Relaxed structures from a DFT study of Br on P's site in free-standing monolayer phosphorene

They can include metastable forms and reference structures, such as a clean host or a free molecule. Learned potentials proposed many of the starting structures, and made any amorphous part.

A slab (BrP143, charge -1, net moment 1 μB), relaxed in r2SCAN+rVV10:
144
Lattice="19.7268 0 0 0 27.5215 0 0 0 18" pbc="T T F"
P 16.332 26.891 6.809
P 18.167 2.759 6.856
P 18.074 25.551 6.949
P 14.863 2.738 7.005
P 14.672 25.456 6.961
P 13.117 27.022 6.996
P 11.548 2.71 7.106
P 13.192 4.188 7.113
P 16.517 4.196 7.131
P 11.444 21.022 7.145
P 14.76 21.027 7.125
P 13.095 22.479 7.115
P 16.404 22.503 7.12
P 11.435 25.6 7.097
P 19.447 27.274 7.089
P 9.889 4.17 7.196
P 4.956 7.259 7.245
P 8.25 7.273 7.216
P 11.54 7.274 7.193
P 14.834 7.264 7.197
P 18.117 7.256 7.247
P 0.039 8.714 7.243
P 6.599 8.736 7.212
P 9.894 8.743 7.198
P 13.19 8.734 7.2
P 16.476 8.731 7.208
P 1.653 11.859 7.213
P 4.937 11.859 7.207
P 8.226 11.865 7.192
P 11.515 11.868 7.187
P 14.802 11.868 7.189
P 18.093 11.863 7.201
P 0.01 13.33 7.197
P 3.293 13.329 7.201
P 6.578 13.33 7.193
P 9.868 13.336 7.184
P 13.157 13.338 7.181
P 16.448 13.334 7.187
P 1.636 16.47 7.188
P 4.914 16.47 7.19
P 8.192 16.47 7.181
P 11.483 16.465 7.171
P 14.78 16.464 7.166
P 18.075 16.466 7.174
P 3.274 17.942 7.193
P 6.55 17.943 7.185
P 9.836 17.935 7.173
P 13.13 17.931 7.161
P 16.427 17.932 7.161
P 19.718 17.937 7.178
P 1.632 21.095 7.195
P 4.867 21.128 7.216
P 8.148 21.077 7.182
P 18.083 21.073 7.15
P 9.815 22.516 7.155
P 3.232 22.608 7.228
P 6.523 22.574 7.213
P 19.719 22.558 7.185
P 8.145 25.66 7.207
P 9.824 27.098 7.151
P 8.248 2.7 7.259
P 0.139 4.12 7.316
P 6.591 4.159 7.306
P 1.673 7.235 7.289
P 3.301 8.717 7.252
P 4.807 25.805 7.35
P 6.545 27.176 7.328
P 5.003 2.635 7.458
P 3.277 3.987 7.499
P 1.495 25.984 7.472
P 3.216 27.357 7.52
P 1.611 2.544 7.78
P 18.423 1.3 8.549
P 16.514 0.235 8.857
P 14.951 1.791 9.032
P 13.27 0.352 9.084
P 14.734 24.803 9.114
P 18.011 24.863 9.109
P 9.982 0.388 9.249
P 11.643 1.834 9.177
P 13.194 4.94 9.237
P 16.417 18.773 9.248
P 14.768 20.237 9.232
P 18.057 20.246 9.245
P 13.11 23.322 9.202
P 16.395 23.365 9.192
P 11.479 24.801 9.21
P 16.485 4.916 9.271
P 9.917 4.982 9.3
P 11.571 6.433 9.284
P 14.841 6.393 9.28
P 18.077 6.443 9.345
P 8.289 6.473 9.323
P 0.015 9.578 9.321
P 3.308 9.58 9.332
P 6.598 9.576 9.306
P 9.888 9.576 9.294
P 13.172 9.572 9.291
P 16.453 9.575 9.298
P 1.66 11.046 9.314
P 4.954 11.047 9.308
P 8.241 11.043 9.292
P 11.529 11.044 9.285
P 14.811 11.045 9.286
P 18.095 11.044 9.299
P 3.285 14.172 9.29
P 6.572 14.168 9.286
P 9.858 14.173 9.277
P 13.146 14.177 9.272
P 16.434 14.177 9.275
P 19.721 14.175 9.284
P 1.639 15.641 9.282
P 4.929 15.639 9.285
P 8.211 15.64 9.278
P 11.499 15.644 9.27
P 14.789 15.646 9.264
P 18.077 15.645 9.271
P 3.261 18.775 9.287
P 6.539 18.78 9.28
P 9.826 18.764 9.269
P 13.125 18.765 9.253
P 19.701 18.778 9.266
P 1.618 20.245 9.281
P 8.186 20.242 9.276
P 11.473 20.228 9.252
P 4.896 20.252 9.296
P 9.832 23.339 9.253
P 3.195 23.439 9.33
P 6.526 23.38 9.315
P 19.646 23.399 9.272
P 8.199 24.821 9.296
P 6.739 0.386 9.449
P 8.364 1.87 9.356
P 6.631 5.024 9.383
P 19.712 4.968 9.388
P 1.649 6.443 9.4
P 4.988 6.503 9.359
P 1.53 24.903 9.44
P 4.88 24.861 9.387
P 3.351 5.044 9.5
P 5.152 1.897 9.57
P 3.454 0.511 9.669
P 2.053 2.179 10.032
Br 0.544 0.957 11.191

A slab (BrP143, charge -1, net moment 1 μB), relaxed in HSE06:
144
Lattice="19.7035 0 0 0 27.4992 0 0 0 18" pbc="T T F"
P 1.717 2.849 6.97
P 0.042 4.285 6.958
P 18.28 2.669 7.051
P 4.961 2.756 7.113
P 6.638 4.183 7.139
P 3.383 4.29 7.051
P 1.684 7.306 7.109
P 4.979 7.313 7.115
P 8.261 7.287 7.139
P 18.082 7.278 7.126
P 16.441 8.743 7.146
P 0.02 8.752 7.124
P 3.326 8.777 7.121
P 6.628 8.772 7.135
P 1.652 11.873 7.136
P 4.942 11.874 7.14
P 8.23 11.873 7.149
P 18.071 11.872 7.142
P 0.007 13.342 7.147
P 3.295 13.342 7.146
P 11.56 2.648 7.216
P 8.256 2.691 7.188
P 9.927 4.132 7.181
P 13.245 4.077 7.207
P 14.833 7.241 7.161
P 11.546 7.254 7.164
P 9.915 8.739 7.153
P 13.192 8.712 7.165
P 11.512 11.87 7.152
P 14.789 11.87 7.153
P 6.584 13.341 7.151
P 9.871 13.341 7.157
P 13.149 13.342 7.158
P 16.428 13.341 7.155
P 1.624 16.47 7.176
P 4.908 16.467 7.176
P 8.191 16.466 7.178
P 11.476 16.469 7.18
P 14.762 16.472 7.178
P 18.046 16.472 7.176
P 3.266 17.938 7.192
P 6.547 17.936 7.191
P 9.83 17.936 7.194
P 13.116 17.939 7.193
P 16.403 17.941 7.19
P 19.686 17.941 7.191
P 11.435 21.037 7.227
P 14.732 21.044 7.221
P 1.598 21.063 7.234
P 4.871 21.071 7.23
P 8.151 21.058 7.231
P 18.032 21.067 7.232
P 3.228 22.541 7.235
P 6.514 22.534 7.241
P 9.8 22.516 7.236
P 13.079 22.504 7.232
P 16.372 22.517 7.231
P 14.69 25.522 7.208
P 18.008 25.587 7.211
P 13.1 27.044 7.238
P 16.335 27.005 7.234
P 6.489 27.114 7.234
P 9.8 27.089 7.248
P 3.178 27.152 7.244
P 19.532 27.164 7.235
P 14.883 2.582 7.257
P 16.56 4.009 7.251
P 19.671 22.542 7.259
P 8.134 25.643 7.251
P 11.431 25.611 7.254
P 4.821 25.667 7.263
P 1.495 25.747 7.39
P 19.077 1.167 8.882
P 1.513 2.121 9.049
P 0.059 4.982 9.094
P 3.129 0.596 9.247
P 4.856 1.993 9.209
P 3.338 5.021 9.156
P 6.611 5.016 9.21
P 9.903 4.983 9.243
P 11.566 6.428 9.238
P 14.861 6.403 9.24
P 18.125 6.444 9.2
P 1.682 6.471 9.178
P 4.975 6.493 9.189
P 8.268 6.465 9.215
P 0.024 9.567 9.206
P 3.312 9.576 9.205
P 6.601 9.58 9.215
P 9.886 9.571 9.226
P 13.171 9.563 9.234
P 16.445 9.569 9.223
P 1.662 11.039 9.208
P 4.953 11.045 9.214
P 8.245 11.045 9.223
P 11.53 11.034 9.226
P 14.804 11.039 9.228
P 18.086 11.037 9.216
P 3.281 14.151 9.229
P 6.566 14.152 9.232
P 9.852 14.156 9.237
P 13.135 14.159 9.237
P 16.418 14.157 9.235
P 19.701 14.154 9.23
P 1.638 15.621 9.242
P 4.921 15.62 9.243
P 8.205 15.622 9.246
P 11.491 15.627 9.248
P 14.776 15.628 9.246
P 18.059 15.625 9.244
P 16.521 0.248 9.284
P 9.827 0.426 9.315
P 13.168 0.369 9.315
P 6.484 0.492 9.285
P 14.902 1.754 9.32
P 8.189 1.912 9.278
P 11.526 1.852 9.298
P 13.207 4.949 9.26
P 16.517 4.939 9.285
P 3.253 18.74 9.278
P 6.529 18.743 9.275
P 9.812 18.735 9.28
P 13.104 18.74 9.278
P 16.392 18.744 9.275
P 19.674 18.745 9.278
P 1.613 20.211 9.3
P 4.888 20.214 9.295
P 8.171 20.208 9.296
P 11.454 20.203 9.296
P 14.745 20.21 9.293
P 18.032 20.215 9.298
P 9.783 23.333 9.315
P 13.075 23.305 9.314
P 16.367 23.323 9.31
P 19.643 23.344 9.347
P 3.214 23.358 9.316
P 6.495 23.359 9.318
P 4.85 24.831 9.332
P 8.147 24.814 9.323
P 11.438 24.784 9.327
P 14.713 24.782 9.306
P 17.994 24.809 9.312
P 1.575 24.827 9.427
Br 19.637 0.156 11.042

A slab (BrP143, charge -2), relaxed in r2SCAN+rVV10:
144
Lattice="19.7268 0 0 0 27.5215 0 0 0 18" pbc="T T F"
P 1.642 7.265 7.083
P 4.934 7.289 7.081
P 8.222 7.307 7.073
P 11.505 7.307 7.074
P 14.794 7.289 7.083
P 18.085 7.266 7.084
P 0 8.739 7.074
P 3.278 8.747 7.072
P 16.449 8.747 7.073
P 6.571 8.772 7.063
P 9.863 8.783 7.057
P 13.156 8.771 7.064
P 1.64 11.899 7.087
P 4.924 11.902 7.083
P 8.215 11.906 7.081
P 11.512 11.906 7.08
P 14.803 11.902 7.083
P 18.087 11.899 7.088
P 0 13.372 7.122
P 3.281 13.373 7.119
P 6.568 13.374 7.114
P 9.864 13.373 7.111
P 13.159 13.374 7.114
P 16.446 13.372 7.12
P 0 4.09 7.198
P 6.587 4.141 7.206
P 9.863 4.136 7.209
P 13.139 4.142 7.207
P 3.309 4.152 7.174
P 16.419 4.15 7.176
P 1.638 16.516 7.226
P 4.922 16.506 7.217
P 8.219 16.486 7.208
P 11.509 16.486 7.208
P 14.805 16.505 7.217
P 18.089 16.515 7.226
P 18.043 2.65 7.273
P 1.685 2.652 7.277
P 4.947 2.674 7.306
P 8.223 2.67 7.299
P 11.503 2.67 7.298
P 14.779 2.675 7.308
P 0 17.991 7.289
P 3.283 17.983 7.277
P 6.578 17.962 7.268
P 9.864 17.955 7.266
P 13.15 17.962 7.268
P 16.444 17.982 7.278
P 4.932 21.074 7.417
P 8.221 21.073 7.425
P 11.506 21.073 7.425
P 14.795 21.074 7.417
P 1.618 21.14 7.46
P 18.109 21.138 7.46
P 6.578 22.538 7.49
P 9.863 22.539 7.486
P 13.149 22.538 7.491
P 3.3 22.564 7.514
P 16.428 22.563 7.514
P 9.863 27.063 7.505
P 0 22.644 7.584
P 4.898 25.602 7.646
P 8.208 25.61 7.566
P 11.519 25.611 7.567
P 14.826 25.601 7.646
P 6.547 27.05 7.551
P 13.179 27.051 7.553
P 3.274 27.068 7.709
P 16.447 27.07 7.709
P 1.514 25.823 7.945
P 18.214 25.833 7.951
P 19.72 0.215 8.699
P 9.863 9.6 9.148
P 3.291 5.025 9.239
P 16.437 5.026 9.24
P 6.583 5.072 9.247
P 9.863 5.079 9.246
P 13.142 5.072 9.248
P 1.635 6.477 9.191
P 4.922 6.515 9.188
P 8.22 6.541 9.181
P 11.506 6.541 9.182
P 14.805 6.514 9.189
P 18.092 6.478 9.191
P 0 9.574 9.165
P 3.285 9.578 9.161
P 6.575 9.592 9.153
P 13.153 9.592 9.153
P 16.443 9.578 9.162
P 1.641 11.043 9.166
P 18.087 11.043 9.167
P 4.924 11.05 9.161
P 8.216 11.062 9.159
P 11.511 11.062 9.159
P 14.803 11.051 9.162
P 0 14.142 9.235
P 3.284 14.14 9.231
P 6.569 14.138 9.225
P 9.864 14.132 9.223
P 13.158 14.138 9.225
P 16.443 14.14 9.232
P 0 5 9.253
P 1.643 15.609 9.283
P 4.927 15.608 9.276
P 8.219 15.598 9.269
P 11.509 15.598 9.269
P 14.8 15.608 9.277
P 18.084 15.609 9.283
P 1.62 1.968 9.385
P 8.231 1.969 9.434
P 11.493 1.969 9.433
P 18.108 1.959 9.382
P 0 18.719 9.416
P 3.284 18.713 9.402
P 6.574 18.686 9.391
P 9.863 18.679 9.391
P 13.153 18.687 9.391
P 16.443 18.712 9.403
P 9.863 0.5 9.529
P 4.975 2.046 9.465
P 14.75 2.048 9.467
P 8.222 20.146 9.468
P 11.505 20.146 9.468
P 1.646 20.186 9.495
P 4.939 20.165 9.468
P 14.789 20.165 9.468
P 18.081 20.185 9.495
P 6.576 0.537 9.558
P 13.149 0.539 9.56
P 3.323 0.616 9.646
P 16.399 0.614 9.647
P 6.594 23.274 9.615
P 9.863 23.296 9.601
P 13.132 23.274 9.616
P 8.221 24.762 9.642
P 11.506 24.762 9.643
P 3.336 23.189 9.655
P 16.392 23.19 9.653
P 0 23.294 9.733
P 4.939 24.719 9.709
P 14.789 24.718 9.708
P 1.724 24.698 9.83
P 18.003 24.699 9.832
Br 0.002 27.2 10.943

A slab (BrP143, charge -2), relaxed in r2SCAN+rVV10:
144
Lattice="19.7268 0 0 0 27.5215 0 0 0 18" pbc="T T F"
P 11.49 2.749 7.144
P 14.804 2.81 7.081
P 18.003 2.837 7.112
P 16.377 4.378 7.099
P 13.201 27.075 7.126
P 16.516 27.071 7.149
P 8.19 2.709 7.239
P 9.819 4.194 7.197
P 13.124 4.229 7.153
P 4.898 7.261 7.247
P 8.192 7.298 7.22
P 11.484 7.327 7.19
P 14.76 7.312 7.196
P 18.069 7.263 7.248
P 3.255 8.727 7.242
P 6.533 8.746 7.221
P 19.721 8.721 7.235
P 9.829 8.779 7.206
P 13.125 8.8 7.196
P 16.432 8.751 7.206
P 1.635 11.878 7.206
P 4.916 11.884 7.202
P 8.204 11.889 7.192
P 11.495 11.893 7.191
P 14.792 11.883 7.19
P 18.079 11.878 7.196
P 19.721 13.349 7.188
P 3.274 13.352 7.193
P 6.559 13.356 7.192
P 9.849 13.361 7.189
P 13.148 13.355 7.186
P 16.438 13.352 7.184
P 1.645 16.484 7.201
P 4.926 16.483 7.2
P 8.222 16.476 7.193
P 11.519 16.476 7.191
P 14.814 16.48 7.195
P 18.094 16.483 7.198
P 6.577 17.945 7.201
P 9.871 17.942 7.199
P 13.166 17.944 7.196
P 0.007 17.955 7.187
P 3.286 17.955 7.199
P 16.455 17.954 7.193
P 8.236 21.049 7.217
P 1.654 21.079 7.234
P 4.931 21.063 7.232
P 11.542 21.051 7.212
P 14.842 21.07 7.221
P 18.117 21.082 7.227
P 3.296 22.545 7.243
P 6.588 22.517 7.231
P 9.889 22.51 7.21
P 13.187 22.523 7.216
P 16.479 22.549 7.224
P 0.024 22.552 7.217
P 8.243 25.616 7.219
P 11.543 25.617 7.173
P 14.856 25.613 7.178
P 18.16 25.597 7.216
P 0.037 27.038 7.157
P 9.894 27.082 7.185
P 6.51 4.146 7.286
P 1.628 7.24 7.289
P 1.661 25.616 7.298
P 4.927 25.666 7.3
P 6.607 27.09 7.29
P 4.92 2.616 7.406
P 0.049 4.13 7.35
P 3.275 27.129 7.355
P 3.157 3.927 7.496
P 1.476 2.467 7.721
P 14.864 1.905 9.146
P 18.145 1.975 9.076
P 13.223 0.455 9.174
P 16.558 0.521 9.183
P 11.563 1.888 9.212
P 16.386 4.994 9.248
P 9.944 0.412 9.263
P 8.3 1.867 9.322
P 9.849 5.014 9.288
P 13.124 5.018 9.259
P 4.904 6.465 9.348
P 8.204 6.48 9.311
P 11.485 6.486 9.276
P 14.758 6.493 9.281
P 18.029 6.469 9.347
P 3.272 9.594 9.316
P 6.554 9.6 9.303
P 9.844 9.608 9.294
P 13.127 9.613 9.288
P 16.423 9.591 9.292
P 19.711 9.588 9.31
P 1.627 11.06 9.303
P 4.912 11.067 9.299
P 8.196 11.07 9.286
P 11.485 11.085 9.286
P 14.785 11.067 9.284
P 18.069 11.059 9.293
P -0.002 14.18 9.283
P 3.28 14.183 9.286
P 6.569 14.184 9.283
P 9.86 14.182 9.28
P 13.155 14.18 9.277
P 16.444 14.179 9.279
P 11.509 15.647 9.279
P 14.801 15.647 9.286
P 1.638 15.652 9.298
P 4.925 15.652 9.291
P 8.216 15.65 9.282
P 18.085 15.65 9.295
P 0.012 18.764 9.302
P 3.29 18.761 9.305
P 6.586 18.755 9.297
P 9.881 18.753 9.292
P 13.176 18.759 9.291
P 16.463 18.765 9.297
P 1.651 20.233 9.339
P 4.942 20.223 9.318
P 8.235 20.22 9.302
P 11.527 20.222 9.298
P 14.818 20.231 9.31
P 18.103 20.236 9.334
P 6.612 23.331 9.322
P 9.91 23.337 9.295
P 13.192 23.361 9.299
P 16.469 23.357 9.331
P 8.261 24.793 9.307
P 11.544 24.818 9.274
P 14.833 24.837 9.286
P 6.714 0.353 9.388
P 6.561 5.009 9.356
P 19.669 4.991 9.419
P 1.607 6.459 9.398
P 0.014 23.349 9.354
P 3.308 23.31 9.36
P 1.671 24.792 9.411
P 4.955 24.783 9.364
P 18.114 24.834 9.36
P 3.437 0.341 9.493
P 5.072 1.796 9.474
P 3.264 5.002 9.478
P 1.953 1.914 9.915
Br 0.527 0.468 10.919

A slab (BrP143), relaxed in HSE06:
144
Lattice="19.7035 0 0 0 27.4992 0 0 0 18" pbc="T T F"
P 1.72 2.852 6.968
P 16.346 26.927 6.969
P 18.263 2.698 7.147
P 0.049 4.291 7.051
P 3.388 4.291 7.119
P 14.678 25.49 7.128
P 18.019 25.49 7.058
P 14.884 2.62 7.224
P 4.958 2.746 7.171
P 8.261 2.679 7.237
P 11.575 2.653 7.241
P 9.929 4.126 7.241
P 13.238 4.11 7.243
P 6.64 4.171 7.209
P 11.549 7.244 7.248
P 14.838 7.246 7.246
P 1.687 7.3 7.207
P 4.981 7.294 7.209
P 8.264 7.268 7.23
P 18.087 7.281 7.229
P 9.914 8.724 7.241
P 13.189 8.709 7.247
P 16.447 8.747 7.231
P 0.027 8.751 7.216
P 3.334 8.764 7.211
P 6.631 8.752 7.227
P 1.66 11.865 7.224
P 4.948 11.862 7.228
P 8.234 11.86 7.235
P 11.515 11.859 7.236
P 14.793 11.863 7.236
P 18.077 11.866 7.23
P 0.015 13.334 7.228
P 3.304 13.332 7.229
P 6.59 13.33 7.234
P 9.873 13.33 7.237
P 13.15 13.333 7.235
P 16.432 13.333 7.232
P 1.637 16.455 7.237
P 4.919 16.455 7.24
P 8.197 16.458 7.242
P 11.478 16.458 7.24
P 14.765 16.456 7.236
P 18.053 16.454 7.234
P 3.277 17.924 7.245
P 6.554 17.928 7.244
P 9.835 17.928 7.245
P 13.12 17.926 7.239
P 16.408 17.923 7.234
P 19.696 17.922 7.239
P 1.622 21.038 7.243
P 11.437 21.032 7.243
P 14.733 21.02 7.226
P 18.041 21.034 7.23
P 9.805 22.517 7.245
P 13.086 22.49 7.224
P 16.381 22.484 7.22
P 19.685 22.503 7.24
P 11.429 25.613 7.219
P 4.833 25.674 7.247
P 8.141 25.658 7.248
P 13.111 27.037 7.177
P 6.496 27.131 7.243
P 9.809 27.105 7.242
P 19.507 27.084 7.153
P 3.186 27.164 7.225
P 16.556 4.044 7.339
P 4.881 21.075 7.259
P 8.156 21.06 7.255
P 3.233 22.538 7.256
P 6.522 22.54 7.26
P 1.513 25.742 7.344
P 18.882 1.143 8.744
P 16.604 0.208 9.01
P 1.466 2.081 9.012
P 3.096 0.569 9.241
P 14.975 1.72 9.242
P 0.065 4.98 9.19
P 3.334 4.992 9.236
P 14.735 24.795 9.247
P 18.003 24.805 9.198
P 13.226 0.324 9.265
P 9.862 0.402 9.324
P 6.49 0.466 9.313
P 11.58 1.824 9.313
P 8.208 1.888 9.322
P 4.844 1.966 9.261
P 13.215 4.933 9.319
P 6.615 4.983 9.289
P 9.909 4.953 9.315
P 8.272 6.435 9.304
P 11.567 6.406 9.32
P 14.852 6.406 9.321
P 18.132 6.446 9.298
P 1.692 6.461 9.273
P 4.977 6.461 9.28
P 0.029 9.568 9.295
P 3.316 9.568 9.294
P 6.605 9.566 9.306
P 9.89 9.559 9.314
P 13.174 9.558 9.317
P 16.448 9.571 9.307
P 1.671 11.037 9.298
P 4.96 11.035 9.303
P 8.249 11.033 9.311
P 11.53 11.027 9.31
P 14.804 11.037 9.313
P 18.091 11.038 9.305
P 0.004 14.155 9.305
P 3.289 14.152 9.307
P 6.574 14.152 9.311
P 9.857 14.157 9.313
P 13.139 14.16 9.311
P 16.423 14.159 9.308
P 1.647 15.622 9.31
P 4.93 15.621 9.313
P 8.212 15.624 9.315
P 11.495 15.629 9.315
P 14.78 15.628 9.311
P 18.065 15.626 9.308
P 3.265 18.746 9.323
P 13.108 18.748 9.317
P 16.398 18.747 9.31
P 19.683 18.746 9.316
P 6.538 18.756 9.321
P 9.819 18.75 9.323
P 1.621 20.213 9.319
P 4.896 20.226 9.329
P 8.179 20.224 9.327
P 11.463 20.217 9.322
P 14.752 20.215 9.309
P 18.04 20.215 9.308
P 13.09 23.326 9.294
P 16.376 23.326 9.285
P 19.642 23.342 9.308
P 3.217 23.381 9.33
P 6.502 23.382 9.33
P 9.796 23.352 9.317
P 8.159 24.835 9.324
P 11.453 24.804 9.3
P 4.855 24.856 9.325
P 16.512 4.952 9.378
P 1.558 24.836 9.385
Br 18.882 1.151 11.032

A slab (BrP143, charge -1, net moment 1 μB), relaxed in HSE06:
144
Lattice="19.7035 0 0 0 27.4992 0 0 0 18" pbc="T T F"
P 18.172 2.731 6.85
P 16.315 26.853 6.763
P 14.652 25.424 6.924
P 18.052 25.508 6.903
P 14.864 2.72 6.968
P 13.104 26.994 6.964
P 19.417 27.235 7.043
P 11.549 2.694 7.063
P 9.89 4.153 7.135
P 13.193 4.169 7.058
P 16.519 4.17 7.091
P 4.964 7.256 7.136
P 8.251 7.263 7.114
P 11.537 7.26 7.097
P 14.826 7.252 7.104
P 0.045 8.708 7.133
P 3.307 8.711 7.135
P 6.605 8.731 7.096
P 9.894 8.731 7.088
P 13.184 8.722 7.093
P 16.464 8.72 7.102
P 1.657 11.857 7.09
P 4.939 11.857 7.082
P 8.225 11.862 7.071
P 11.508 11.864 7.067
P 14.79 11.865 7.071
P 18.077 11.86 7.081
P 0.016 13.328 7.08
P 3.297 13.327 7.082
P 6.579 13.328 7.075
P 9.864 13.333 7.069
P 13.147 13.335 7.066
P 16.434 13.331 7.072
P 1.638 16.469 7.099
P 4.913 16.469 7.101
P 8.187 16.469 7.093
P 11.472 16.464 7.084
P 14.765 16.463 7.078
P 18.058 16.465 7.086
P 3.274 17.94 7.119
P 6.548 17.941 7.112
P 9.829 17.934 7.101
P 13.117 17.929 7.089
P 16.41 17.929 7.088
P 19.698 17.935 7.103
P 11.428 21.009 7.097
P 14.74 21.009 7.073
P 1.635 21.081 7.146
P 8.138 21.067 7.135
P 18.062 21.054 7.098
P 9.803 22.504 7.115
P 13.079 22.463 7.07
P 16.384 22.482 7.072
P 19.696 22.539 7.136
P 11.42 25.576 7.068
P 9.816 27.077 7.126
P 8.251 2.684 7.217
P 6.593 4.14 7.246
P 1.678 7.23 7.186
P 18.104 7.247 7.155
P 4.864 21.116 7.17
P 3.231 22.595 7.188
P 6.516 22.563 7.174
P 8.136 25.643 7.182
P 0.151 4.11 7.293
P 4.798 25.803 7.335
P 6.542 27.163 7.308
P 5.007 2.621 7.426
P 3.285 3.978 7.443
P 1.5 25.963 7.433
P 3.208 27.35 7.512
P 1.621 2.546 7.78
P 18.428 1.243 8.512
P 16.497 0.204 8.804
P 13.264 0.343 9.038
P 14.95 1.775 8.984
P 17.986 24.831 9.049
P 11.643 1.833 9.129
P 13.094 23.294 9.149
P 16.374 23.333 9.135
P 14.717 24.773 9.064
P 9.98 0.392 9.209
P 13.189 4.949 9.158
P 16.476 4.935 9.202
P 9.915 4.993 9.214
P 11.567 6.441 9.183
P 14.832 6.407 9.183
P 4.998 6.524 9.246
P 8.29 6.485 9.217
P 0.024 9.581 9.194
P 3.314 9.581 9.199
P 6.6 9.576 9.173
P 9.884 9.575 9.166
P 13.164 9.572 9.166
P 16.442 9.577 9.172
P 1.668 11.046 9.178
P 4.958 11.046 9.171
P 8.24 11.042 9.158
P 11.523 11.042 9.154
P 14.8 11.044 9.155
P 18.082 11.045 9.167
P 6.57 14.149 9.162
P 0 14.156 9.16
P 3.287 14.153 9.165
P 9.852 14.155 9.156
P 13.136 14.159 9.151
P 16.419 14.158 9.153
P 1.643 15.621 9.171
P 4.928 15.618 9.174
P 8.207 15.62 9.169
P 11.491 15.624 9.161
P 14.776 15.626 9.156
P 18.061 15.625 9.161
P 9.816 18.741 9.193
P 13.111 18.742 9.176
P 16.4 18.749 9.17
P 3.26 18.751 9.209
P 6.534 18.756 9.203
P 19.681 18.754 9.187
P 1.619 20.22 9.213
P 4.893 20.227 9.231
P 8.178 20.219 9.211
P 11.461 20.205 9.186
P 14.752 20.213 9.165
P 18.038 20.222 9.177
P 9.82 23.316 9.204
P 19.622 23.372 9.213
P 11.467 24.775 9.166
P 8.367 1.877 9.311
P 0.001 5.005 9.33
P 6.632 5.041 9.295
P 1.665 6.474 9.295
P 18.062 6.467 9.252
P 3.189 23.419 9.28
P 6.517 23.36 9.267
P 8.19 24.799 9.255
P 6.744 0.393 9.413
P 3.361 5.072 9.409
P 4.873 24.84 9.35
P 1.523 24.877 9.387
P 5.159 1.903 9.534
P 3.451 0.53 9.65
P 2.104 2.246 10.004
Br 0.578 1.156 11.237

A slab (BrP143, charge -1, net moment 1 μB), relaxed in HSE06:
144
Lattice="19.7035 0 0 0 27.4992 0 0 0 18" pbc="T T F"
P 18.286 2.678 7.044
P 1.722 2.861 6.965
P 0.047 4.297 6.972
P 4.965 2.766 7.108
P 6.642 4.193 7.15
P 3.388 4.302 7.065
P 14.887 2.59 7.246
P 8.259 2.7 7.179
P 11.564 2.657 7.203
P 9.931 4.142 7.187
P 13.249 4.087 7.211
P 1.688 7.319 7.168
P 4.982 7.326 7.173
P 8.264 7.301 7.193
P 11.549 7.267 7.214
P 14.837 7.254 7.212
P 18.087 7.292 7.18
P 13.196 8.724 7.237
P 0.025 8.765 7.203
P 3.329 8.789 7.202
P 6.631 8.785 7.213
P 9.918 8.752 7.227
P 16.446 8.755 7.22
P 14.694 25.509 7.198
P 8.137 25.632 7.243
P 11.434 25.6 7.243
P 18.013 25.578 7.206
P 13.103 27.034 7.216
P 16.338 26.995 7.215
P 3.182 27.145 7.23
P 6.492 27.104 7.218
P 9.803 27.079 7.228
P 19.535 27.158 7.223
P 16.565 4.016 7.257
P 1.656 11.878 7.253
P 4.945 11.879 7.257
P 8.233 11.878 7.262
P 11.516 11.875 7.263
P 14.793 11.875 7.264
P 18.075 11.876 7.256
P 0.012 13.345 7.272
P 3.298 13.345 7.272
P 6.587 13.345 7.276
P 9.873 13.345 7.279
P 13.153 13.346 7.278
P 16.432 13.345 7.276
P 1.628 16.457 7.292
P 4.911 16.454 7.292
P 8.193 16.453 7.292
P 11.479 16.457 7.292
P 14.766 16.459 7.29
P 18.05 16.459 7.29
P 3.269 17.924 7.292
P 6.55 17.922 7.29
P 9.833 17.922 7.292
P 13.12 17.926 7.288
P 16.407 17.928 7.287
P 19.69 17.928 7.29
P 1.601 21.046 7.29
P 8.154 21.041 7.284
P 11.438 21.019 7.277
P 14.736 21.026 7.272
P 4.873 21.054 7.286
P 18.036 21.05 7.285
P 3.231 22.524 7.271
P 6.516 22.517 7.274
P 9.802 22.498 7.266
P 13.082 22.486 7.26
P 16.376 22.5 7.262
P 19.674 22.525 7.292
P 4.824 25.658 7.258
P 1.499 25.741 7.385
P 19.081 1.165 8.868
P 1.518 2.115 9.038
P 0.062 4.966 9.117
P 3.133 0.591 9.232
P 4.862 1.986 9.198
P 3.342 5.004 9.18
P 6.616 4.999 9.232
P 18.128 6.426 9.241
P 1.685 6.453 9.224
P 4.98 6.475 9.235
P 16.524 0.244 9.263
P 9.831 0.42 9.293
P 13.171 0.363 9.291
P 6.49 0.486 9.267
P 14.905 1.747 9.303
P 11.53 1.845 9.279
P 8.194 1.906 9.263
P 13.211 4.931 9.276
P 16.52 4.92 9.303
P 9.907 4.966 9.261
P 8.273 6.448 9.257
P 11.57 6.41 9.276
P 14.865 6.384 9.277
P 13.174 9.547 9.317
P 0.027 9.552 9.296
P 3.315 9.561 9.296
P 6.605 9.565 9.304
P 9.89 9.556 9.311
P 16.448 9.553 9.308
P 1.666 11.024 9.316
P 4.957 11.031 9.322
P 8.25 11.03 9.328
P 11.534 11.019 9.328
P 14.807 11.024 9.33
P 18.089 11.022 9.321
P 9.787 23.344 9.333
P 13.079 23.316 9.331
P 16.37 23.335 9.329
P 3.218 23.37 9.34
P 6.498 23.37 9.339
P 4.854 24.842 9.336
P 8.151 24.824 9.324
P 11.442 24.795 9.325
P 14.715 24.793 9.304
P 17.997 24.819 9.314
P 0 14.154 9.355
P 3.284 14.152 9.356
P 6.57 14.152 9.358
P 9.856 14.157 9.36
P 13.139 14.159 9.359
P 16.421 14.158 9.358
P 1.641 15.623 9.364
P 4.925 15.621 9.365
P 8.209 15.623 9.366
P 11.495 15.629 9.366
P 14.779 15.629 9.364
P 18.062 15.626 9.364
P 9.816 18.749 9.366
P 3.257 18.753 9.367
P 6.533 18.756 9.363
P 13.108 18.753 9.363
P 16.395 18.758 9.361
P 19.677 18.758 9.366
P 1.616 20.224 9.368
P 4.892 20.227 9.363
P 8.175 20.222 9.362
P 11.458 20.217 9.36
P 14.748 20.224 9.356
P 18.034 20.229 9.363
P 19.646 23.356 9.368
P 1.578 24.839 9.431
Br 19.63 0.171 11.035
